Relaxed structures from a DFT study of interstitial H near the interface of h-BN on monolayer MoS2

They can include metastable forms and reference structures, such as a clean host or a free molecule. Learned potentials proposed many of the starting structures, and made any amorphous part.

A periodic cell (B252HMo52N252S104, charge +1), relaxed in HSE06+D3(BJ):
661
Lattice="11.4385 19.8119 0 -11.4384 19.8119 0 0 0 16.3476" pbc="T T T"
S 0.978 3.237 1.546
S -2.103 4.001 1.546
S 3.178 5.524 1.546
S 0.1 6.287 1.546
S -2.984 7.052 1.547
S 2.3 8.572 1.544
S -0.782 9.337 1.545
S -3.864 10.098 1.546
S 4.499 10.852 1.541
S 1.416 11.617 1.541
S -1.666 12.381 1.544
S -4.744 13.141 1.546
S 6.702 13.138 1.541
S -7.824 13.904 1.546
S 3.618 13.896 1.534
S 0.528 14.665 1.537
S -2.547 15.429 1.544
S 8.901 15.429 1.542
S -5.623 16.192 1.546
S 5.827 16.191 1.534
S -8.704 16.956 1.546
S 2.734 16.957 1.539
S -0.352 17.719 1.539
S -3.425 18.48 1.544
S 8.021 18.482 1.54
S -6.502 19.243 1.546
S 4.942 19.25 1.537
S -9.582 20.004 1.546
S 1.855 20.01 1.539
S -1.225 20.764 1.544
S 10.217 20.765 1.544
S -4.303 21.526 1.546
S 7.138 21.532 1.544
S -7.382 22.289 1.546
S 4.058 22.294 1.544
S 0.978 23.051 1.545
S -2.103 23.81 1.546
S -5.184 24.573 1.546
S 6.254 24.578 1.546
S 3.178 25.339 1.546
S 0.1 26.099 1.547
S -2.982 26.86 1.546
S -6.062 27.621 1.544
S 5.375 27.626 1.546
S 2.3 28.386 1.546
S -0.779 29.148 1.546
S -3.86 29.906 1.544
S 4.496 30.669 1.546
S 1.418 31.432 1.546
S -1.66 32.193 1.544
S 0.536 34.48 1.545
S -0.344 37.53 1.544
Mo -0.783 2.73 3.079
Mo 1.418 5.016 3.079
Mo -1.662 5.78 3.079
Mo 3.618 7.303 3.078
Mo 0.54 8.067 3.078
Mo -2.542 8.83 3.079
Mo 2.739 10.35 3.075
Mo -0.343 11.114 3.076
Mo -3.424 11.874 3.079
Mo -6.504 12.634 3.08
Mo 4.939 12.631 3.072
Mo 1.856 13.398 3.07
Mo -1.226 14.159 3.076
Mo -4.304 14.921 3.079
Mo 7.14 14.92 3.072
Mo -7.384 15.684 3.079
Mo 4.065 15.676 3.061
Mo 0.965 16.444 3.068
Mo -2.106 17.209 3.077
Mo 9.336 17.209 3.075
Mo -5.183 17.971 3.079
Mo 6.259 17.972 3.07
Mo -8.263 18.734 3.079
Mo 3.181 18.745 3.067
Mo 0.097 19.494 3.074
Mo -2.983 20.256 3.078
Mo 8.457 20.259 3.076
Mo -6.062 21.019 3.079
Mo 5.379 21.023 3.076
Mo -9.142 21.78 3.079
Mo 2.297 21.783 3.077
Mo -0.782 22.54 3.078
Mo -3.863 23.303 3.079
Mo 7.576 23.307 3.079
Mo -6.942 24.066 3.079
Mo 4.497 24.07 3.079
Mo 1.419 24.829 3.079
Mo -1.662 25.589 3.079
Mo -4.743 26.352 3.079
Mo 6.695 26.356 3.08
Mo 3.617 27.117 3.08
Mo 0.54 27.877 3.08
Mo -2.54 28.638 3.079
Mo -5.621 29.399 3.077
Mo 5.815 29.402 3.08
Mo 2.738 30.162 3.08
Mo -0.341 30.924 3.079
Mo -3.42 31.684 3.077
Mo 1.855 33.21 3.079
Mo -1.222 33.971 3.077
Mo 0.974 36.259 3.078
Mo 0.096 39.307 3.078
S 0.978 3.237 4.612
S -2.103 4.001 4.612
S 3.178 5.524 4.612
S 0.1 6.288 4.611
S -2.983 7.052 4.612
S 2.3 8.575 4.611
S -0.78 9.339 4.611
S -3.863 10.098 4.613
S 4.498 10.856 4.609
S 1.418 11.622 4.607
S -1.663 12.382 4.61
S -4.743 13.142 4.613
S 6.699 13.141 4.606
S -7.824 13.904 4.613
S 3.618 13.902 4.6
S 0.533 14.666 4.604
S -2.545 15.429 4.61
S 8.897 15.429 4.608
S -5.623 16.192 4.612
S 5.821 16.191 4.599
S -8.705 16.956 4.612
S 2.739 16.953 4.572
S -0.347 17.717 4.606
S -3.423 18.479 4.612
S 8.017 18.48 4.607
S -6.502 19.243 4.612
S 4.941 19.245 4.604
S -9.583 20.004 4.612
S 1.858 20.006 4.606
S -1.222 20.762 4.61
S 10.215 20.764 4.611
S -4.302 21.526 4.612
S 7.138 21.529 4.61
S -7.382 22.289 4.612
S 4.058 22.291 4.61
S 0.979 23.049 4.611
S -2.103 23.809 4.612
S -5.184 24.574 4.612
S 6.255 24.577 4.612
S 3.178 25.338 4.613
S 0.1 26.098 4.612
S -2.983 26.861 4.612
S -6.063 27.623 4.612
S 5.375 27.625 4.614
S 2.299 28.386 4.614
S -0.78 29.148 4.612
S -3.861 29.908 4.611
S 4.496 30.669 4.614
S 1.417 31.432 4.613
S -1.661 32.194 4.611
S 0.534 34.48 4.611
S -0.346 37.53 4.611
H 2.978 16.739 6.652
N 2.992 16.723 7.709
B -0.007 1.159 7.895
N -1.096 2.104 7.912
B 1.627 3.047 7.907
B -0.823 3.52 7.949
N 0.538 3.991 7.944
N 2.172 5.877 7.923
B 2.445 7.29 7.912
N 3.807 7.762 7.886
N 1.355 8.235 7.927
B -4.908 8.706 7.914
N -3.547 9.177 7.933
B 4.081 9.175 7.883
B 1.627 9.648 7.904
N 5.443 9.646 7.886
B -0.825 10.119 7.923
N 2.99 10.122 7.884
B -3.277 10.591 7.909
N 0.538 10.594 7.906
B -5.728 11.064 7.895
N -1.915 11.063 7.905
B 5.718 11.058 7.902
N -4.365 11.536 7.898
B 3.265 11.532 7.909
N -6.816 12.009 7.91
B 0.808 12.005 7.909
N 4.627 12.005 7.923
B -1.648 12.476 7.898
N 2.174 12.483 7.923
N -0.282 12.95 7.909
B 7.354 12.944 7.915
B -4.097 12.95 7.912
B -6.546 13.423 7.949
N -2.734 13.422 7.901
N -5.184 13.895 7.947
B -0.023 14.357 7.933
B -2.469 14.835 7.914
N -1.1 15.308 7.921
N -3.552 15.781 7.934
N 7.894 15.78 7.936
B 1.568 16.231 7.932
B -0.843 16.721 7.927
B -3.284 17.195 7.925
N 0.533 17.194 7.941
B 8.167 17.195 7.918
N -1.918 17.667 7.907
N 9.524 17.667 7.889
N -4.368 18.139 7.934
N 7.071 18.139 7.933
B 3.275 18.203 7.94
B -10.628 18.611 7.914
B 0.803 18.618 7.926
N -9.268 19.082 7.932
B -1.646 19.083 7.896
N 2.173 19.088 7.948
B 9.799 19.084 7.883
B -4.095 19.554 7.908
N -0.276 19.553 7.898
B 7.349 19.559 7.911
N 11.158 19.555 7.884
B -6.545 20.025 7.921
N -2.73 20.025 7.89
B 4.902 20.045 7.943
N 8.707 20.028 7.885
B -8.995 20.498 7.906
N -5.182 20.497 7.904
B 2.446 20.518 7.932
N 6.259 20.503 7.918
N -7.633 20.969 7.9
B -0.007 20.975 7.909
N 3.807 20.975 7.923
N -10.084 21.442 7.896
B -2.458 21.443 7.908
N 1.356 21.446 7.916
B 8.983 21.446 7.905
B -4.908 21.913 7.901
N -1.094 21.914 7.919
B 6.534 21.922 7.91
B -7.36 22.385 7.887
N -3.545 22.384 7.918
B 4.081 22.396 7.901
N 7.894 22.389 7.921
N -5.997 22.856 7.891
B 1.628 22.866 7.92
N 5.443 22.861 7.901
N -8.449 23.329 7.89
N 2.99 23.333 7.901
B -5.724 24.271 7.909
B 5.716 24.278 7.914
B -8.176 24.744 7.899
N -4.361 24.742 7.948
B 3.263 24.75 7.905
N -6.813 25.215 7.897
N 4.625 25.218 7.9
N 2.172 25.69 7.927
B -6.54 26.629 7.901
B 4.897 26.634 7.902
N -5.178 27.1 7.925
B 2.445 27.105 7.913
N 6.259 27.103 7.926
N 3.807 27.575 7.886
N 1.355 28.046 7.927
B -4.905 28.513 7.915
N -3.545 28.986 7.933
B 4.079 28.99 7.88
B 1.628 29.46 7.901
N 5.441 29.461 7.883
B -0.822 29.929 7.92
N 2.989 29.933 7.88
B -3.27 30.399 7.909
N 0.539 30.403 7.901
N -1.911 30.873 7.901
N -4.361 31.345 7.902
B 3.262 31.348 7.901
B 0.813 31.818 7.899
B -1.636 32.287 7.889
N 2.173 32.292 7.915
N -0.277 32.762 7.892
N -2.728 33.233 7.896
B -0.003 34.176 7.91
B -2.451 34.646 7.906
N 1.356 34.649 7.948
N -1.094 35.12 7.9
B -0.822 36.535 7.903
N 0.538 37.007 7.926
N -1.911 4.463 7.982
B 0.811 5.405 7.955
B -1.639 5.878 7.997
N -0.278 6.349 7.991
N -2.728 6.82 7.994
B -0.007 7.763 7.965
B -2.457 8.234 7.968
N -1.096 8.706 7.963
B 4.909 13.409 7.964
B 2.444 13.885 7.956
N 6.261 13.892 7.959
N -7.633 14.366 7.982
N 3.811 14.363 7.985
N 1.351 14.836 7.962
B -4.916 15.309 7.961
B 6.545 15.3 7.972
B 4.127 15.74 7.954
B -7.363 15.781 7.997
N 5.444 16.25 7.994
N -6.001 16.253 7.994
N -8.451 16.724 7.994
B -5.731 17.667 7.968
B 5.722 17.671 7.969
B -8.179 18.139 7.968
N -6.818 18.611 7.964
N 4.624 18.617 7.975
B -0.823 23.332 7.954
B -3.273 23.8 7.953
N 0.539 23.803 7.951
B 8.167 23.805 7.954
N -1.911 24.272 7.984
N 7.077 24.747 7.951
B 0.811 25.22 7.959
B -1.639 25.687 7.998
B -4.089 26.157 7.96
N -0.278 26.159 7.993
B 7.349 26.162 7.961
N -2.728 26.629 7.994
B -0.006 27.574 7.965
B -2.455 28.042 7.967
N -1.095 28.516 7.962
B 2.445 33.706 7.951
B 1.628 36.064 7.96
N 4.898 13.421 11.245
N 2.447 13.892 11.239
N -0.004 14.364 11.247
B 3.809 14.362 11.242
B 1.356 14.833 11.242
N 6.532 15.308 11.245
N 4.081 15.78 11.224
N 1.63 16.251 11.224
B 5.445 16.251 11.242
N -0.821 16.723 11.248
B 2.992 16.723 11.239
B 0.538 17.195 11.243
N 5.715 17.666 11.239
N 3.264 18.138 11.224
N 0.813 18.61 11.242
B 4.628 18.611 11.242
B 2.173 19.083 11.244
N 4.898 20.025 11.247
N 2.447 20.496 11.248
N -0.004 1.156 11.255
B -1.093 2.1 11.256
N 1.63 3.043 11.254
N -0.821 3.514 11.255
B 0.541 3.986 11.255
B -1.91 4.458 11.256
N 0.813 5.401 11.254
N -1.638 5.873 11.255
B 2.174 5.873 11.255
B -0.277 6.344 11.255
B -2.728 6.816 11.256
N 2.447 7.288 11.254
N -0.004 7.76 11.255
B 3.808 7.759 11.255
N -2.455 8.232 11.255
B 1.357 8.231 11.255
N -4.907 8.703 11.256
B -1.094 8.703 11.256
B -3.545 9.175 11.257
N 4.081 9.175 11.255
N 1.63 9.647 11.255
B 5.442 9.646 11.256
N -0.821 10.119 11.256
B 2.991 10.117 11.255
N -3.272 10.59 11.256
B 0.54 10.589 11.256
N -5.723 11.062 11.256
B -1.911 11.061 11.257
N 5.715 11.062 11.254
B -4.362 11.533 11.257
N 3.264 11.534 11.251
B -6.813 12.005 11.256
N 0.813 12.005 11.252
B 4.626 12.004 11.253
N -1.638 12.477 11.256
B 2.174 12.475 11.251
N -4.089 12.949 11.257
B -0.278 12.947 11.254
N 7.349 12.949 11.253
N -6.54 13.421 11.256
B -2.728 13.42 11.258
B -5.179 13.892 11.257
B 6.261 13.892 11.251
B -7.63 14.364 11.256
N -2.455 14.836 11.256
N -4.906 15.308 11.257
B -1.095 15.307 11.253
N -7.357 15.779 11.256
B -3.546 15.779 11.258
B 7.896 15.779 11.253
B -5.996 16.251 11.257
B -8.446 16.723 11.256
N -3.272 17.195 11.257
N 8.166 17.195 11.252
N -5.723 17.667 11.257
B -1.912 17.667 11.256
B 9.53 17.667 11.255
N -8.174 18.138 11.255
B -4.363 18.139 11.258
B 7.079 18.139 11.252
N -10.625 18.61 11.255
B -6.813 18.61 11.257
B -9.263 19.082 11.255
N -1.638 19.082 11.255
N 9.8 19.081 11.255
N -4.089 19.554 11.257
B -0.279 19.555 11.254
N 7.349 19.553 11.252
B 11.163 19.553 11.256
N -6.54 20.025 11.256
B -2.729 20.026 11.258
B 8.713 20.025 11.256
N -8.991 20.497 11.255
B -5.179 20.497 11.257
B 6.261 20.498 11.255
B -7.63 20.969 11.255
N -0.005 20.968 11.255
B 3.809 20.97 11.253
B -10.08 21.44 11.255
N -2.456 21.44 11.257
B 1.356 21.442 11.257
N 8.983 21.44 11.255
N -4.907 21.912 11.256
B -1.095 21.913 11.258
N 6.532 21.911 11.256
N -7.357 22.383 11.255
B -3.546 22.384 11.257
N 4.081 22.383 11.256
B 7.895 22.384 11.257
B -5.996 22.855 11.255
N 1.63 22.855 11.257
B 5.443 22.856 11.258
B -8.447 23.327 11.255
N -0.822 23.327 11.257
B 2.991 23.328 11.259
N -3.273 23.799 11.256
B 0.54 23.799 11.259
N 8.166 23.798 11.256
N -5.724 24.27 11.255
B -1.912 24.271 11.257
N 5.715 24.27 11.257
N -8.175 24.742 11.254
B -4.363 24.742 11.256
N 3.264 24.741 11.258
B 7.077 24.742 11.257
B -6.813 25.213 11.255
N 0.813 25.214 11.257
B 4.625 25.214 11.258
N -1.639 25.686 11.256
B 2.174 25.686 11.258
N -4.09 26.157 11.255
B -0.277 26.158 11.257
N 7.349 26.156 11.256
N -6.541 26.629 11.254
B -2.728 26.629 11.256
N 4.898 26.628 11.256
B -5.179 27.1 11.255
N 2.447 27.1 11.256
B 6.26 27.1 11.257
N -0.004 27.573 11.255
B 3.808 27.572 11.256
N -2.456 28.044 11.255
B 1.357 28.044 11.256
N -4.907 28.516 11.255
B -1.094 28.516 11.256
B -3.545 28.987 11.256
N 4.081 28.987 11.255
N 1.63 29.459 11.255
B 5.443 29.459 11.256
N -0.821 29.931 11.255
B 2.992 29.931 11.255
N -3.273 30.403 11.255
B 0.541 30.403 11.255
B -1.91 30.874 11.256
B -4.361 31.345 11.255
N 3.264 31.346 11.255
N 0.813 31.818 11.255
N -1.638 32.29 11.255
B 2.175 32.289 11.255
B -0.276 32.761 11.256
B -2.727 33.232 11.255
N 2.447 33.704 11.255
N -0.004 34.176 11.255
N -2.455 34.648 11.254
B 1.358 34.648 11.256
B -1.092 35.12 11.256
N 1.63 36.063 11.255
N -0.821 36.535 11.255
B 0.542 37.007 11.256
N -1.909 4.458 14.527
B -1.637 5.873 14.513
N -0.276 6.345 14.517
N -2.727 6.816 14.516
B -0.004 7.759 14.544
B -2.455 8.23 14.543
N -1.094 8.702 14.546
B 2.449 13.892 14.549
N -7.629 14.364 14.527
N 3.81 14.364 14.516
B 6.533 15.307 14.545
B -7.357 15.778 14.513
B 4.082 15.778 14.502
B 1.631 16.25 14.54
N -5.996 16.251 14.518
N 5.443 16.25 14.506
N -8.446 16.721 14.515
N 2.993 16.721 14.501
B -5.724 17.665 14.544
B 5.715 17.665 14.536
B -8.174 18.136 14.542
B 3.265 18.136 14.533
N -6.813 18.608 14.547
N 4.626 18.608 14.537
N -1.909 24.27 14.527
B -1.637 25.685 14.513
B -4.087 26.156 14.55
N -0.276 26.156 14.518
N -2.726 26.627 14.515
B -0.004 27.571 14.545
B -2.454 28.042 14.542
N -1.093 28.514 14.547
B 1.632 36.062 14.55
B -0.003 1.156 14.614
N -1.092 2.1 14.598
B 1.63 3.043 14.601
B -0.82 3.515 14.56
N 0.541 3.987 14.564
B 0.813 5.402 14.552
N 2.174 5.873 14.584
B 2.447 7.288 14.596
N 3.809 7.759 14.622
N 1.357 8.231 14.581
B -4.905 8.702 14.597
N -3.544 9.173 14.578
B 4.082 9.174 14.627
B 1.63 9.646 14.605
N 5.444 9.646 14.624
B -0.821 10.117 14.588
N 2.992 10.118 14.626
B -3.272 10.589 14.603
N 0.541 10.589 14.604
B -5.723 11.062 14.616
N -1.91 11.061 14.608
B 5.716 11.061 14.611
N -4.361 11.533 14.613
B 3.265 11.533 14.603
N -6.812 12.006 14.599
B 0.814 12.004 14.605
N 4.627 12.006 14.593
B -1.638 12.476 14.619
N 2.176 12.477 14.586
B -4.09 12.949 14.601
N -0.275 12.948 14.612
B 7.35 12.949 14.597
B -6.54 13.421 14.561
N -2.727 13.421 14.616
B 4.899 13.421 14.553
N -5.178 13.893 14.564
N 6.26 13.893 14.557
B -0.003 14.363 14.594
B -2.456 14.836 14.606
N 1.359 14.835 14.551
B -4.907 15.308 14.552
N -1.092 15.307 14.606
N -3.545 15.779 14.583
N 7.893 15.779 14.579
B -0.82 16.722 14.603
B -3.273 17.194 14.595
N 0.542 17.193 14.575
B 8.166 17.194 14.593
N -1.91 17.665 14.619
N 9.528 17.665 14.621
N -4.362 18.137 14.581
N 7.076 18.137 14.576
B -10.624 18.608 14.595
B 0.814 18.608 14.589
N -9.263 19.079 14.577
B -1.638 19.08 14.626
N 2.176 19.079 14.568
B 9.801 19.08 14.627
B -4.09 19.552 14.607
N -0.275 19.552 14.622
B 7.349 19.552 14.603
N 11.163 19.552 14.625
B -6.54 20.023 14.589
N -2.727 20.024 14.627
B 4.898 20.023 14.584
N 8.711 20.024 14.626
B -8.991 20.495 14.602
N -5.178 20.495 14.607
B 2.448 20.495 14.597
N 6.26 20.495 14.603
N -7.629 20.966 14.609
B -0.003 20.968 14.612
N 3.809 20.966 14.604
N -10.08 21.439 14.613
B -2.454 21.44 14.607
N 1.358 21.439 14.609
B 8.985 21.44 14.607
B -4.905 21.911 14.61
N -1.092 21.912 14.597
B 6.534 21.911 14.607
B -7.357 22.382 14.622
N -3.543 22.383 14.593
B 4.082 22.383 14.619
N 7.895 22.383 14.592
N -5.994 22.854 14.617
B 1.63 22.856 14.6
N 5.444 22.854 14.616
N -8.446 23.326 14.617
B -0.82 23.327 14.56
N 2.992 23.326 14.616
B -3.27 23.798 14.558
N 0.541 23.799 14.564
B 8.168 23.799 14.558
B -5.721 24.269 14.6
B 5.717 24.27 14.6
B -8.174 24.742 14.608
N -4.359 24.741 14.561
B 3.265 24.742 14.609
N 7.079 24.741 14.561
N -6.811 25.213 14.611
B 0.813 25.214 14.553
N 4.627 25.213 14.612
N 2.174 25.685 14.585
B 7.351 26.156 14.551
B -6.539 26.627 14.607
B 4.9 26.628 14.61
N -5.177 27.099 14.584
B 2.447 27.1 14.598
N 6.262 27.099 14.586
N 3.809 27.571 14.625
N 1.357 28.043 14.583
B -4.905 28.514 14.594
N -3.543 28.985 14.575
B 4.082 28.986 14.63
B 1.63 29.458 14.608
N 5.444 29.458 14.628
B -0.821 29.928 14.589
N 2.992 29.93 14.63
B -3.271 30.4 14.601
N 0.541 30.401 14.607
N -1.91 30.872 14.607
N -4.361 31.345 14.61
B 3.265 31.346 14.609
B 0.814 31.816 14.609
B -1.637 32.288 14.62
N 2.176 32.289 14.593
N -0.275 32.76 14.616
N -2.727 33.232 14.614
B 2.449 33.704 14.558
B -0.002 34.175 14.599
B -2.454 34.647 14.605
N 1.36 34.647 14.56
N -1.092 35.119 14.609
B -0.82 36.534 14.607
N 0.542 37.005 14.583
